Relaxed structures from a DFT study of these cases:
- a 2-atom Ag cluster on Mo(110)
- a single Ag adatom on Mo(110)
- a 3-atom Ag cluster on Mo(110)
- a 4-atom Ag cluster on Mo(110)
- a 5-atom Ag cluster on Mo(110)
- a 6-atom Ag cluster on Mo(110)

They can include metastable forms and reference structures, such as a clean host or a free molecule. Learned potentials proposed many of the starting structures, and made any amorphous part.

A slab (Ag5Mo96), relaxed in RPBE with the first 48 atoms held:
101
Lattice="10.9981 -7.7769 0 7.3321 10.3691 0 0 0 25.4533" pbc="T T F"
Mo 7.332 -5.185 2.02
Mo 10.081 -5.185 2.02
Mo 3.667 -2.592 2.02
Mo 6.416 -2.592 2.02
Mo 9.165 -2.592 2.02
Mo 11.915 -2.592 2.02
Mo 0 0 2.02
Mo 2.749 0 2.02
Mo 5.499 0 2.02
Mo 8.248 0 2.02
Mo 10.998 0 2.02
Mo 13.748 0 2.02
Mo 1.833 2.592 2.02
Mo 4.583 2.592 2.02
Mo 7.332 2.592 2.02
Mo 10.081 2.592 2.02
Mo 12.832 2.592 2.02
Mo 15.581 2.592 2.02
Mo 3.667 5.185 2.02
Mo 6.416 5.185 2.02
Mo 9.165 5.185 2.02
Mo 11.915 5.185 2.02
Mo 5.499 7.777 2.02
Mo 8.248 7.777 2.02
Mo 9.165 -6.481 4.265
Mo 5.499 -3.889 4.265
Mo 8.248 -3.889 4.265
Mo 10.998 -3.889 4.265
Mo 1.833 -1.296 4.265
Mo 4.583 -1.296 4.265
Mo 7.332 -1.296 4.265
Mo 10.081 -1.296 4.265
Mo 12.832 -1.296 4.265
Mo 0.916 1.296 4.265
Mo 3.667 1.296 4.265
Mo 6.416 1.296 4.265
Mo 9.165 1.296 4.265
Mo 11.915 1.296 4.265
Mo 14.664 1.296 4.265
Mo 2.749 3.889 4.265
Mo 5.499 3.889 4.265
Mo 8.248 3.889 4.265
Mo 10.998 3.889 4.265
Mo 13.748 3.889 4.265
Mo 4.583 6.48 4.265
Mo 7.332 6.48 4.265
Mo 10.081 6.48 4.265
Mo 6.416 9.073 4.265
Mo 7.329 -5.183 6.519
Mo 10.078 -5.182 6.513
Mo 3.669 -2.594 6.519
Mo 6.415 -2.592 6.52
Mo 9.162 -2.591 6.519
Mo 11.909 -2.6 6.507
Mo 0.009 0.012 6.488
Mo 2.753 -0.003 6.513
Mo 5.502 -0.002 6.519
Mo 8.253 0.006 6.52
Mo 11.002 -0.002 6.526
Mo 13.744 0.003 6.52
Mo 1.824 2.58 6.488
Mo 4.577 2.585 6.506
Mo 7.329 2.595 6.526
Mo 10.082 2.592 6.535
Mo 12.834 2.589 6.527
Mo 15.586 2.599 6.507
Mo 3.663 5.18 6.507
Mo 6.419 5.182 6.52
Mo 9.161 5.186 6.527
Mo 11.91 5.178 6.52
Mo 5.502 7.781 6.508
Mo 8.254 7.785 6.507
Mo 0.917 1.296 8.629
Mo 2.728 3.858 8.644
Mo 4.583 6.48 8.649
Mo 6.438 9.105 8.644
Mo 8.244 -3.885 8.661
Mo 11 -3.885 8.662
Mo 4.587 -1.3 8.661
Mo 7.334 -1.293 8.663
Mo 10.088 -1.292 8.671
Mo 12.81 -1.324 8.707
Mo 3.669 1.299 8.662
Mo 6.417 1.304 8.671
Mo 9.172 1.305 8.673
Mo 11.946 1.275 8.723
Mo 14.684 1.325 8.708
Mo 5.479 3.86 8.707
Mo 8.218 3.91 8.723
Mo 10.992 3.88 8.673
Mo 13.746 3.881 8.671
Mo 16.495 3.886 8.662
Mo 7.353 6.509 8.708
Mo 10.075 6.477 8.671
Mo 12.829 6.478 8.663
Mo 9.163 9.07 8.662
Ag 14.604 -2.672 10.983
Ag 16.552 0.085 10.983
Ag 13.598 0.104 11.085
Ag 6.556 5.084 11.084
Ag 15.55 -1.273 13.179

A slab (Ag5Mo96), relaxed in PBEsol with the first 48 atoms held:
101
Lattice="10.8412 -7.6659 0 7.2275 10.2212 0 0 0 25.0901" pbc="T T F"
Mo 7.227 -5.111 1.991
Mo 9.938 -5.111 1.991
Mo 3.614 -2.555 1.991
Mo 6.324 -2.555 1.991
Mo 9.034 -2.555 1.991
Mo 11.745 -2.555 1.991
Mo 0 0 1.991
Mo 2.71 0 1.991
Mo 5.42 0 1.991
Mo 8.13 0 1.991
Mo 10.841 0 1.991
Mo 13.552 0 1.991
Mo 1.807 2.555 1.991
Mo 4.517 2.555 1.991
Mo 7.227 2.555 1.991
Mo 9.937 2.555 1.991
Mo 12.649 2.555 1.991
Mo 15.359 2.555 1.991
Mo 3.614 5.111 1.991
Mo 6.324 5.111 1.991
Mo 9.035 5.111 1.991
Mo 11.745 5.111 1.991
Mo 5.42 7.666 1.991
Mo 8.13 7.666 1.991
Mo 9.034 -6.388 4.205
Mo 5.42 -3.833 4.205
Mo 8.13 -3.833 4.205
Mo 10.841 -3.833 4.205
Mo 1.807 -1.277 4.205
Mo 4.517 -1.277 4.205
Mo 7.227 -1.278 4.205
Mo 9.938 -1.278 4.205
Mo 12.649 -1.277 4.205
Mo 0.903 1.277 4.205
Mo 3.614 1.277 4.205
Mo 6.324 1.277 4.205
Mo 9.034 1.277 4.205
Mo 11.745 1.277 4.205
Mo 14.455 1.277 4.205
Mo 2.71 3.833 4.205
Mo 5.42 3.833 4.205
Mo 8.13 3.833 4.205
Mo 10.841 3.833 4.205
Mo 13.552 3.833 4.205
Mo 4.517 6.388 4.205
Mo 7.227 6.388 4.205
Mo 9.938 6.388 4.205
Mo 6.324 8.944 4.205
Mo 7.223 -5.109 6.421
Mo 9.932 -5.106 6.415
Mo 3.617 -2.559 6.421
Mo 6.324 -2.555 6.42
Mo 9.031 -2.552 6.421
Mo 11.738 -2.561 6.407
Mo 0.009 0.013 6.386
Mo 2.716 -0.004 6.415
Mo 5.425 -0.002 6.421
Mo 8.136 0.008 6.423
Mo 10.847 0 6.433
Mo 13.551 0 6.43
Mo 1.798 2.542 6.386
Mo 4.514 2.546 6.407
Mo 7.226 2.56 6.433
Mo 9.938 2.555 6.439
Mo 12.65 2.55 6.433
Mo 15.361 2.564 6.407
Mo 3.611 5.107 6.415
Mo 6.325 5.11 6.429
Mo 9.029 5.111 6.433
Mo 11.739 5.103 6.423
Mo 5.423 7.67 6.415
Mo 8.138 7.672 6.407
Mo 9.032 -6.385 8.539
Mo 8.124 -3.828 8.54
Mo 10.837 -3.832 8.539
Mo 1.811 -1.279 8.539
Mo 4.524 -1.283 8.539
Mo 7.229 -1.275 8.538
Mo 0.904 1.278 8.504
Mo 3.617 1.274 8.539
Mo 9.04 1.286 8.548
Mo 2.675 3.782 8.508
Mo 10.835 3.824 8.547
Mo 4.518 6.388 8.539
Mo 12.646 6.386 8.539
Mo 6.36 8.994 8.508
Mo 9.941 -1.275 8.551
Mo 12.613 -1.318 8.581
Mo 11.786 1.249 8.608
Mo 6.326 1.282 8.551
Mo 14.482 1.324 8.581
Mo 5.394 3.787 8.58
Mo 13.55 3.829 8.551
Mo 8.089 3.862 8.608
Mo 7.262 6.429 8.58
Mo 9.934 6.385 8.551
Ag 14.354 -2.68 10.751
Ag 13.52 0.023 10.846
Ag 16.346 0.137 10.751
Ag 6.339 5.1 10.846
Ag 15.35 -1.272 12.776

A slab (Ag6Mo96), relaxed in r2SCAN+rVV10 with the first 48 atoms held:
102
Lattice="10.8887 -7.6995 0 7.2591 10.266 0 0 0 25.2" pbc="T T F"
Mo 7.259 -5.133 2
Mo 9.981 -5.133 2
Mo 3.63 -2.566 2
Mo 6.352 -2.566 2
Mo 9.074 -2.566 2
Mo 11.796 -2.566 2
Mo 0 0 2
Mo 2.722 0 2
Mo 5.444 0 2
Mo 8.166 0 2
Mo 10.889 0 2
Mo 13.611 0 2
Mo 1.815 2.566 2
Mo 4.537 2.566 2
Mo 7.259 2.566 2
Mo 9.981 2.566 2
Mo 12.704 2.566 2
Mo 15.426 2.566 2
Mo 3.63 5.133 2
Mo 6.352 5.133 2
Mo 9.074 5.133 2
Mo 11.796 5.133 2
Mo 5.444 7.7 2
Mo 8.166 7.7 2
Mo 9.074 -6.416 4.223
Mo 5.444 -3.85 4.223
Mo 8.166 -3.85 4.223
Mo 10.889 -3.85 4.223
Mo 1.815 -1.283 4.223
Mo 4.537 -1.283 4.223
Mo 7.259 -1.283 4.223
Mo 9.981 -1.283 4.223
Mo 12.704 -1.283 4.223
Mo 0.907 1.283 4.223
Mo 3.63 1.283 4.223
Mo 6.352 1.283 4.223
Mo 9.074 1.283 4.223
Mo 11.796 1.283 4.223
Mo 14.518 1.283 4.223
Mo 2.722 3.85 4.223
Mo 5.444 3.85 4.223
Mo 8.166 3.85 4.223
Mo 10.889 3.85 4.223
Mo 13.611 3.85 4.223
Mo 4.537 6.416 4.223
Mo 7.259 6.416 4.223
Mo 9.981 6.416 4.223
Mo 6.352 8.983 4.223
Mo 7.266 -5.129 6.446
Mo 3.631 -2.558 6.446
Mo 6.356 -2.56 6.438
Mo 9.072 -2.574 6.439
Mo 5.438 -0.004 6.439
Mo 10.879 -0.002 6.449
Mo 7.26 2.557 6.449
Mo 9.975 2.557 6.436
Mo 12.712 2.575 6.437
Mo 9.078 5.144 6.436
Mo 11.799 5.138 6.45
Mo 9.983 -5.137 6.451
Mo 11.801 -2.571 6.456
Mo 2.718 0 6.451
Mo 8.165 -0.003 6.454
Mo 13.614 -0.003 6.454
Mo 1.817 2.57 6.453
Mo 4.531 2.57 6.456
Mo 15.424 2.567 6.458
Mo 3.633 5.137 6.457
Mo 6.347 5.135 6.454
Mo 5.443 7.697 6.46
Mo 8.168 7.698 6.458
Mo 7.256 10.262 6.456
Mo 8.178 -3.852 8.579
Mo 10.891 -3.856 8.593
Mo 5.47 -3.813 8.581
Mo 4.531 -1.272 8.578
Mo 7.258 -1.286 8.584
Mo 9.963 -1.324 8.582
Mo 12.705 -1.295 8.617
Mo 0.908 1.285 8.587
Mo 3.623 1.283 8.593
Mo 6.318 1.253 8.582
Mo 11.789 1.288 8.581
Mo 14.521 1.289 8.615
Mo 5.433 3.847 8.619
Mo 8.171 3.846 8.579
Mo 16.327 3.844 8.598
Mo 2.727 3.857 8.6
Mo 10.892 3.857 8.561
Mo 13.649 3.888 8.623
Mo 4.537 6.416 8.605
Mo 7.265 6.419 8.617
Mo 10.005 6.467 8.623
Mo 6.347 8.977 8.598
Mo 9.071 8.976 8.598
Mo 9.041 1.236 8.656
Ag 11.023 -0.021 10.837
Ag 7.215 2.672 10.836
Ag 12.877 2.361 10.869
Ag 11.757 5.055 10.852
Ag 8.842 5.213 10.868
Ag 10.048 2.64 10.954

A slab (Ag6Mo96), relaxed in r2SCAN+rVV10 with the first 48 atoms held:
102
Lattice="10.8887 -7.6995 0 7.2591 10.266 0 0 0 25.2" pbc="T T F"
Mo 7.259 -5.133 2
Mo 9.981 -5.133 2
Mo 3.63 -2.566 2
Mo 6.352 -2.566 2
Mo 9.074 -2.566 2
Mo 11.796 -2.566 2
Mo 0 0 2
Mo 2.722 0 2
Mo 5.444 0 2
Mo 8.166 0 2
Mo 10.889 0 2
Mo 13.611 0 2
Mo 1.815 2.566 2
Mo 4.537 2.566 2
Mo 7.259 2.566 2
Mo 9.981 2.566 2
Mo 12.704 2.566 2
Mo 15.426 2.566 2
Mo 3.63 5.133 2
Mo 6.352 5.133 2
Mo 9.074 5.133 2
Mo 11.796 5.133 2
Mo 5.444 7.7 2
Mo 8.166 7.7 2
Mo 9.074 -6.416 4.223
Mo 5.444 -3.85 4.223
Mo 8.166 -3.85 4.223
Mo 10.889 -3.85 4.223
Mo 1.815 -1.283 4.223
Mo 4.537 -1.283 4.223
Mo 7.259 -1.283 4.223
Mo 9.981 -1.283 4.223
Mo 12.704 -1.283 4.223
Mo 0.907 1.283 4.223
Mo 3.63 1.283 4.223
Mo 6.352 1.283 4.223
Mo 9.074 1.283 4.223
Mo 11.796 1.283 4.223
Mo 14.518 1.283 4.223
Mo 2.722 3.85 4.223
Mo 5.444 3.85 4.223
Mo 8.166 3.85 4.223
Mo 10.889 3.85 4.223
Mo 13.611 3.85 4.223
Mo 4.537 6.416 4.223
Mo 7.259 6.416 4.223
Mo 9.981 6.416 4.223
Mo 6.352 8.983 4.223
Mo 6.351 -2.566 6.418
Mo 2.718 0.003 6.45
Mo 5.444 0.009 6.446
Mo 8.173 0.006 6.444
Mo 4.545 2.571 6.449
Mo 7.262 2.57 6.449
Mo 9.986 2.563 6.425
Mo 9.071 5.129 6.449
Mo 11.793 5.125 6.444
Mo 8.165 7.691 6.449
Mo 10.88 7.697 6.446
Mo 7.263 -5.136 6.454
Mo 9.978 -5.13 6.459
Mo 9.078 -2.57 6.454
Mo 11.79 -2.569 6.458
Mo 10.895 -0.006 6.454
Mo 13.609 0.001 6.454
Mo 1.816 2.57 6.452
Mo 12.711 2.563 6.454
Mo 15.426 2.572 6.458
Mo 3.629 5.134 6.455
Mo 6.352 5.133 6.456
Mo 5.443 7.7 6.455
Mo 7.256 10.264 6.452
Mo 9.071 -6.409 8.6
Mo 11.792 -6.413 8.605
Mo 8.165 -3.849 8.626
Mo 10.881 -3.849 8.6
Mo 4.534 -1.281 8.577
Mo 7.276 -1.292 8.568
Mo 9.985 -1.281 8.625
Mo 12.702 -1.285 8.593
Mo 3.648 1.316 8.621
Mo 6.373 1.321 8.618
Mo 9.111 1.303 8.573
Mo 11.803 1.278 8.6
Mo 14.52 1.286 8.593
Mo 2.722 3.845 8.594
Mo 8.171 3.847 8.585
Mo 10.882 3.808 8.574
Mo 13.61 3.845 8.625
Mo 5.443 3.855 8.594
Mo 4.537 6.416 8.585
Mo 7.254 6.415 8.594
Mo 9.953 6.384 8.618
Mo 12.717 6.403 8.568
Mo 6.356 8.985 8.594
Mo 9.049 8.954 8.621
Ag 8.05 -0.033 10.827
Ag 11.788 5.254 10.827
Ag 6.377 -2.585 10.878
Ag 3.492 -2.366 10.911
Ag 5.21 0.063 10.911
Ag 2.372 0.247 10.861

A slab (Ag6Mo96), relaxed in r2SCAN+rVV10 with the first 48 atoms held:
102
Lattice="10.8887 -7.6995 0 7.2591 10.266 0 0 0 25.2" pbc="T T F"
Mo 7.259 -5.133 2
Mo 9.981 -5.133 2
Mo 3.63 -2.566 2
Mo 6.352 -2.566 2
Mo 9.074 -2.566 2
Mo 11.796 -2.566 2
Mo 0 0 2
Mo 2.722 0 2
Mo 5.444 0 2
Mo 8.166 0 2
Mo 10.889 0 2
Mo 13.611 0 2
Mo 1.815 2.566 2
Mo 4.537 2.566 2
Mo 7.259 2.566 2
Mo 9.981 2.566 2
Mo 12.704 2.566 2
Mo 15.426 2.566 2
Mo 3.63 5.133 2
Mo 6.352 5.133 2
Mo 9.074 5.133 2
Mo 11.796 5.133 2
Mo 5.444 7.7 2
Mo 8.166 7.7 2
Mo 9.074 -6.416 4.223
Mo 5.444 -3.85 4.223
Mo 8.166 -3.85 4.223
Mo 10.889 -3.85 4.223
Mo 1.815 -1.283 4.223
Mo 4.537 -1.283 4.223
Mo 7.259 -1.283 4.223
Mo 9.981 -1.283 4.223
Mo 12.704 -1.283 4.223
Mo 0.907 1.283 4.223
Mo 3.63 1.283 4.223
Mo 6.352 1.283 4.223
Mo 9.074 1.283 4.223
Mo 11.796 1.283 4.223
Mo 14.518 1.283 4.223
Mo 2.722 3.85 4.223
Mo 5.444 3.85 4.223
Mo 8.166 3.85 4.223
Mo 10.889 3.85 4.223
Mo 13.611 3.85 4.223
Mo 4.537 6.416 4.223
Mo 7.259 6.416 4.223
Mo 9.981 6.416 4.223
Mo 6.352 8.983 4.223
Mo 9.985 -5.121 6.437
Mo 11.797 -2.554 6.432
Mo 0.006 -0.001 6.45
Mo 2.722 0.01 6.445
Mo 13.605 -0.004 6.442
Mo 1.82 2.576 6.43
Mo 4.537 2.562 6.449
Mo 15.418 2.557 6.44
Mo 3.621 5.122 6.423
Mo 6.347 5.123 6.441
Mo 7.255 -5.132 6.457
Mo 3.63 -2.566 6.46
Mo 6.351 -2.574 6.458
Mo 9.068 -2.56 6.452
Mo 5.446 -0.003 6.455
Mo 8.166 -0.002 6.455
Mo 10.887 0.006 6.452
Mo 7.26 2.563 6.452
Mo 9.984 2.573 6.457
Mo 12.708 2.565 6.466
Mo 9.073 5.134 6.457
Mo 11.799 5.133 6.47
Mo 5.443 7.7 6.454
Mo 8.172 7.695 6.453
Mo 9.059 -6.395 8.576
Mo 11.826 -6.364 8.601
Mo 8.17 -3.844 8.626
Mo 10.896 -3.808 8.574
Mo 13.608 -3.848 8.559
Mo 1.843 -1.258 8.624
Mo 4.529 -1.285 8.594
Mo 7.261 -1.289 8.591
Mo 9.977 -1.275 8.593
Mo 12.702 -1.276 8.579
Mo 15.392 -1.325 8.561
Mo 14.493 1.247 8.632
Mo 3.626 1.278 8.593
Mo 6.353 1.281 8.586
Mo 9.07 1.285 8.585
Mo 11.806 1.288 8.597
Mo 5.445 3.841 8.587
Mo 13.643 3.826 8.645
Mo 8.169 3.853 8.598
Mo 10.89 3.859 8.594
Mo 7.238 6.364 8.612
Mo 9.949 6.436 8.641
Mo 12.704 6.409 8.595
Mo 6.351 8.981 8.579
Ag 9.975 -5.189 10.838
Ag 5.446 7.541 10.828
Ag 0.311 -0.032 10.875
Ag 15.583 2.587 10.933
Ag 8.302 7.546 10.919
Ag 6.389 8.965 12.896

A slab (Ag6Mo96), relaxed in r2SCAN+rVV10 with the first 48 atoms held:
102
Lattice="10.8887 -7.6995 0 7.2591 10.266 0 0 0 25.2" pbc="T T F"
Mo 7.259 -5.133 2
Mo 9.981 -5.133 2
Mo 3.63 -2.566 2
Mo 6.352 -2.566 2
Mo 9.074 -2.566 2
Mo 11.796 -2.566 2
Mo 0 0 2
Mo 2.722 0 2
Mo 5.444 0 2
Mo 8.166 0 2
Mo 10.889 0 2
Mo 13.611 0 2
Mo 1.815 2.566 2
Mo 4.537 2.566 2
Mo 7.259 2.566 2
Mo 9.981 2.566 2
Mo 12.704 2.566 2
Mo 15.426 2.566 2
Mo 3.63 5.133 2
Mo 6.352 5.133 2
Mo 9.074 5.133 2
Mo 11.796 5.133 2
Mo 5.444 7.7 2
Mo 8.166 7.7 2
Mo 9.074 -6.416 4.223
Mo 5.444 -3.85 4.223
Mo 8.166 -3.85 4.223
Mo 10.889 -3.85 4.223
Mo 1.815 -1.283 4.223
Mo 4.537 -1.283 4.223
Mo 7.259 -1.283 4.223
Mo 9.981 -1.283 4.223
Mo 12.704 -1.283 4.223
Mo 0.907 1.283 4.223
Mo 3.63 1.283 4.223
Mo 6.352 1.283 4.223
Mo 9.074 1.283 4.223
Mo 11.796 1.283 4.223
Mo 14.518 1.283 4.223
Mo 2.722 3.85 4.223
Mo 5.444 3.85 4.223
Mo 8.166 3.85 4.223
Mo 10.889 3.85 4.223
Mo 13.611 3.85 4.223
Mo 4.537 6.416 4.223
Mo 7.259 6.416 4.223
Mo 9.981 6.416 4.223
Mo 6.352 8.983 4.223
Mo 7.263 -5.127 6.446
Mo 6.351 -2.565 6.43
Mo 9.065 -2.569 6.449
Mo 8.164 -0.008 6.449
Mo 10.889 -0.012 6.433
Mo 13.62 -0.003 6.442
Mo 7.253 2.567 6.448
Mo 9.979 2.57 6.417
Mo 12.709 2.57 6.442
Mo 3.634 5.129 6.449
Mo 6.35 5.136 6.447
Mo 9.072 5.14 6.448
Mo 9.979 -5.135 6.457
Mo 3.629 -2.563 6.458
Mo 11.793 -2.575 6.453
Mo 2.723 -0.001 6.455
Mo 5.448 0 6.464
Mo 16.328 0.004 6.46
Mo 1.817 2.566 6.453
Mo 4.543 2.564 6.457
Mo 15.418 2.573 6.469
Mo 11.807 5.138 6.45
Mo 8.167 7.699 6.454
Mo 7.257 10.264 6.456
Mo 11.814 1.255 8.536
Mo 10.897 -3.856 8.593
Mo 5.469 -3.822 8.584
Mo 8.155 -3.844 8.586
Mo 13.606 -3.85 8.592
Mo 1.813 -1.279 8.594
Mo 4.54 -1.282 8.6
Mo 7.261 -1.28 8.62
Mo 9.959 -1.31 8.616
Mo 12.725 -1.312 8.599
Mo 15.413 -1.279 8.588
Mo 0.907 1.278 8.59
Mo 3.63 1.281 8.592
Mo 6.364 1.283 8.631
Mo 9.057 1.296 8.551
Mo 14.499 1.292 8.634
Mo 17.235 1.284 8.592
Mo 5.458 3.848 8.59
Mo 10.903 3.842 8.581
Mo 16.331 3.848 8.597
Mo 8.142 3.873 8.598
Mo 7.275 6.414 8.596
Mo 9.968 6.433 8.614
Mo 13.613 3.859 8.653
Ag 11.397 -0.254 10.846
Ag 9.555 2.875 10.849
Ag 11.553 5.181 10.845
Ag 8.562 0.054 10.921
Ag 12.419 2.464 10.941
Ag 10.485 1.322 12.811

A slab (Ag6Mo96), relaxed in RPBE with the first 48 atoms held:
102
Lattice="10.9981 -7.7769 0 7.3321 10.3691 0 0 0 25.4533" pbc="T T F"
Mo 7.332 -5.185 2.02
Mo 10.081 -5.185 2.02
Mo 3.667 -2.592 2.02
Mo 6.416 -2.592 2.02
Mo 9.165 -2.592 2.02
Mo 11.915 -2.592 2.02
Mo 0 0 2.02
Mo 2.749 0 2.02
Mo 5.499 0 2.02
Mo 8.248 0 2.02
Mo 10.998 0 2.02
Mo 13.748 0 2.02
Mo 1.833 2.592 2.02
Mo 4.583 2.592 2.02
Mo 7.332 2.592 2.02
Mo 10.081 2.592 2.02
Mo 12.832 2.592 2.02
Mo 15.581 2.592 2.02
Mo 3.667 5.185 2.02
Mo 6.416 5.185 2.02
Mo 9.165 5.185 2.02
Mo 11.915 5.185 2.02
Mo 5.499 7.777 2.02
Mo 8.248 7.777 2.02
Mo 9.165 -6.481 4.265
Mo 5.499 -3.889 4.265
Mo 8.248 -3.889 4.265
Mo 10.998 -3.889 4.265
Mo 1.833 -1.296 4.265
Mo 4.583 -1.296 4.265
Mo 7.332 -1.296 4.265
Mo 10.081 -1.296 4.265
Mo 12.832 -1.296 4.265
Mo 0.916 1.296 4.265
Mo 3.667 1.296 4.265
Mo 6.416 1.296 4.265
Mo 9.165 1.296 4.265
Mo 11.915 1.296 4.265
Mo 14.664 1.296 4.265
Mo 2.749 3.889 4.265
Mo 5.499 3.889 4.265
Mo 8.248 3.889 4.265
Mo 10.998 3.889 4.265
Mo 13.748 3.889 4.265
Mo 4.583 6.48 4.265
Mo 7.332 6.48 4.265
Mo 10.081 6.48 4.265
Mo 6.416 9.073 4.265
Mo 7.339 -5.181 6.51
Mo 10.083 -5.189 6.516
Mo 3.667 -2.585 6.51
Mo 6.421 -2.584 6.499
Mo 9.164 -2.6 6.502
Mo 11.919 -2.596 6.52
Mo 2.744 0 6.515
Mo 5.492 -0.004 6.501
Mo 8.246 -0.004 6.516
Mo 10.989 0.001 6.519
Mo 13.747 -0.001 6.52
Mo 1.836 2.596 6.517
Mo 4.578 2.596 6.52
Mo 7.336 2.583 6.519
Mo 10.076 2.584 6.507
Mo 12.835 2.601 6.509
Mo 15.577 2.594 6.522
Mo 3.67 5.19 6.521
Mo 6.415 5.184 6.52
Mo 9.172 5.191 6.508
Mo 11.919 5.191 6.513
Mo 5.497 7.773 6.523
Mo 8.251 7.774 6.522
Mo 7.328 10.364 6.52
Mo 5.522 -3.856 8.652
Mo 8.259 -3.892 8.652
Mo 11 -3.892 8.668
Mo 4.575 -1.288 8.652
Mo 7.332 -1.296 8.656
Mo 10.065 -1.329 8.66
Mo 12.832 -1.314 8.69
Mo 0.916 1.295 8.665
Mo 3.662 1.297 8.668
Mo 6.389 1.269 8.659
Mo 9.135 1.254 8.728
Mo 11.901 1.302 8.691
Mo 14.669 1.3 8.691
Mo 2.752 3.891 8.678
Mo 5.482 3.883 8.691
Mo 8.257 3.879 8.689
Mo 11.006 3.901 8.654
Mo 13.78 3.92 8.703
Mo 16.491 3.886 8.673
Mo 4.584 6.483 8.677
Mo 7.335 6.486 8.691
Mo 10.101 6.522 8.701
Mo 6.413 9.069 8.673
Mo 9.165 9.067 8.674
Ag 11.191 -0.106 11.001
Ag 13.104 2.346 11.031
Ag 7.183 2.725 10.998
Ag 11.898 5.144 11.003
Ag 8.855 5.351 11.028
Ag 10.139 2.658 11.097

A slab (Ag6Mo96), relaxed in PBEsol with the first 48 atoms held:
102
Lattice="10.8412 -7.6659 0 7.2275 10.2212 0 0 0 25.0901" pbc="T T F"
Mo 7.227 -5.111 1.991
Mo 9.938 -5.111 1.991
Mo 3.614 -2.555 1.991
Mo 6.324 -2.555 1.991
Mo 9.034 -2.555 1.991
Mo 11.745 -2.555 1.991
Mo 0 0 1.991
Mo 2.71 0 1.991
Mo 5.42 0 1.991
Mo 8.13 0 1.991
Mo 10.841 0 1.991
Mo 13.552 0 1.991
Mo 1.807 2.555 1.991
Mo 4.517 2.555 1.991
Mo 7.227 2.555 1.991
Mo 9.937 2.555 1.991
Mo 12.649 2.555 1.991
Mo 15.359 2.555 1.991
Mo 3.614 5.111 1.991
Mo 6.324 5.111 1.991
Mo 9.035 5.111 1.991
Mo 11.745 5.111 1.991
Mo 5.42 7.666 1.991
Mo 8.13 7.666 1.991
Mo 9.034 -6.388 4.205
Mo 5.42 -3.833 4.205
Mo 8.13 -3.833 4.205
Mo 10.841 -3.833 4.205
Mo 1.807 -1.277 4.205
Mo 4.517 -1.277 4.205
Mo 7.227 -1.278 4.205
Mo 9.938 -1.278 4.205
Mo 12.649 -1.277 4.205
Mo 0.903 1.277 4.205
Mo 3.614 1.277 4.205
Mo 6.324 1.277 4.205
Mo 9.034 1.277 4.205
Mo 11.745 1.277 4.205
Mo 14.455 1.277 4.205
Mo 2.71 3.833 4.205
Mo 5.42 3.833 4.205
Mo 8.13 3.833 4.205
Mo 10.841 3.833 4.205
Mo 13.552 3.833 4.205
Mo 4.517 6.388 4.205
Mo 7.227 6.388 4.205
Mo 9.938 6.388 4.205
Mo 6.324 8.944 4.205
Mo 7.234 -5.107 6.414
Mo 9.94 -5.115 6.419
Mo 9.033 -2.563 6.406
Mo 11.75 -2.558 6.425
Mo 3.615 -2.548 6.414
Mo 6.329 -2.548 6.406
Mo 2.705 0 6.419
Mo 5.414 -0.004 6.406
Mo 8.128 -0.004 6.423
Mo 10.831 -0.002 6.418
Mo 13.555 -0.003 6.424
Mo 7.229 2.545 6.418
Mo 9.93 2.545 6.402
Mo 1.81 2.559 6.42
Mo 4.513 2.559 6.425
Mo 12.656 2.565 6.406
Mo 15.355 2.556 6.427
Mo 3.618 5.116 6.426
Mo 6.32 5.113 6.424
Mo 9.04 5.122 6.405
Mo 11.75 5.118 6.417
Mo 5.419 7.663 6.428
Mo 8.132 7.663 6.428
Mo 7.224 10.216 6.423
Mo 5.447 -3.796 8.54
Mo 8.143 -3.836 8.532
Mo 10.845 -3.839 8.548
Mo 4.511 -1.268 8.531
Mo 7.226 -1.28 8.539
Mo 9.919 -1.319 8.541
Mo 6.29 1.246 8.54
Mo 0.903 1.278 8.54
Mo 3.607 1.279 8.548
Mo 11.736 1.283 8.534
Mo 8.136 3.827 8.532
Mo 10.845 3.841 8.513
Mo 6.32 8.938 8.55
Mo 12.647 -1.291 8.576
Mo 8.999 1.228 8.615
Mo 14.456 1.286 8.577
Mo 2.715 3.839 8.554
Mo 5.409 3.827 8.577
Mo 16.257 3.83 8.553
Mo 13.589 3.873 8.582
Mo 4.519 6.39 8.557
Mo 7.236 6.391 8.578
Mo 9.964 6.438 8.582
Mo 9.033 8.939 8.553
Ag 10.978 -0.016 10.767
Ag 12.814 2.35 10.801
Ag 7.186 2.666 10.766
Ag 11.701 5.028 10.783
Ag 8.804 5.185 10.8
Ag 10.005 2.63 10.888
